Relaxed crystal structures

SbSe (R-3m), relaxed in r2SCAN+D4:
{"group": "R-3m", "cell": {"a": 4.002, "c": 46.861}, "sites": [["Sb", "6c", 0, 0, 0.6846], ["Sb", "6c", 0, 0, 0.4369], ["Se", "6c", 0, 0, 0.0672], ["Se", "6c", 0, 0, 0.8044]]}

BiSe (R-3m), relaxed in r2SCAN+D4:
{"group": "R-3m", "cell": {"a": 4.052, "c": 49.077}, "sites": [["Bi", "6c", 0, 0, 0.6893], ["Bi", "6c", 0, 0, 0.4385], ["Se", "6c", 0, 0, 0.0657], ["Se", "6c", 0, 0, 0.8051]]}

BiSe (R3m), relaxed in r2SCAN+D4:
{"group": "R3m", "cell": {"a": 4.137, "c": 60.316}, "sites": [["Bi", "3a", 0, 0, 0.6939], ["Bi", "3a", 0, 0, 0.0932], ["Bi", "3a", 0, 0, 0.7922], ["Bi", "3a", 0, 0, 0.1989], ["Bi", "3a", 0, 0, 0.5966], ["Se", "3a", 0, 0, 0.0007], ["Se", "3a", 0, 0, 0.3913], ["Se", "3a", 0, 0, 0.5058], ["Se", "3a", 0, 0, 0.8969], ["Se", "3a", 0, 0, 0.2889]]}

BiSe (R3m), relaxed in LDA:
{"group": "R3m", "cell": {"a": 4.078, "c": 57.781}, "sites": [["Bi", "3a", 0, 0, 0.695], ["Bi", "3a", 0, 0, 0.0958], ["Bi", "3a", 0, 0, 0.7969], ["Bi", "3a", 0, 0, 0.2006], ["Bi", "3a", 0, 0, 0.6002], ["Se", "3a", 0, 0, 0.0002], ["Se", "3a", 0, 0, 0.3932], ["Se", "3a", 0, 0, 0.5056], ["Se", "3a", 0, 0, 0.8993], ["Se", "3a", 0, 0, 0.294]]}

BiSe (R-3m), relaxed in r2SCAN+D4:
{"group": "R-3m", "cell": {"a": 4.134, "c": 121.463}, "sites": [["Bi", "6c", 0, 0, 0.0243], ["Bi", "6c", 0, 0, 0.7236], ["Bi", "6c", 0, 0, 0.0732], ["Bi", "6c", 0, 0, 0.7768], ["Bi", "6c", 0, 0, 0.4754], ["Se", "6c", 0, 0, 0.6779], ["Se", "6c", 0, 0, 0.3732], ["Se", "6c", 0, 0, 0.4304], ["Se", "6c", 0, 0, 0.126], ["Se", "6c", 0, 0, 0.8215]]}

BiSe (P-3m1), relaxed in r2SCAN+D4:
{"group": "P-3m1", "cell": {"a": 4.133, "c": 40.713}, "sites": [["Bi", "2d", "1/3", "2/3", 0.9249], ["Bi", "2d", "1/3", "2/3", 0.1724], ["Bi", "2d", "1/3", "2/3", 0.779], ["Bi", "2d", "1/3", "2/3", 0.3313], ["Bi", "2c", 0, 0, 0.4265], ["Se", "2d", "1/3", "2/3", 0.0363], ["Se", "2c", 0, 0, 0.1217], ["Se", "2c", 0, 0, 0.2925], ["Se", "2d", "1/3", "2/3", 0.6213], ["Se", "2d", "1/3", "2/3", 0.4647]]}

BiSe (R-3m), relaxed in r2SCAN+D4:
{"group": "R-3m", "cell": {"a": 4.133, "c": 121.525}, "sites": [["Bi", "6c", 0, 0, 0.3493], ["Bi", "6c", 0, 0, 0.3984], ["Bi", "6c", 0, 0, 0.0977], ["Bi", "6c", 0, 0, 0.4474], ["Bi", "6c", 0, 0, 0.1507], ["Se", "3a", 0, 0, 0], ["Se", "6c", 0, 0, 0.6955], ["Se", "6c", 0, 0, 0.0521], ["Se", "6c", 0, 0, 0.7473], ["Se", "6c", 0, 0, 0.8044], ["Se", "3b", 0, 0, 0.5]]}
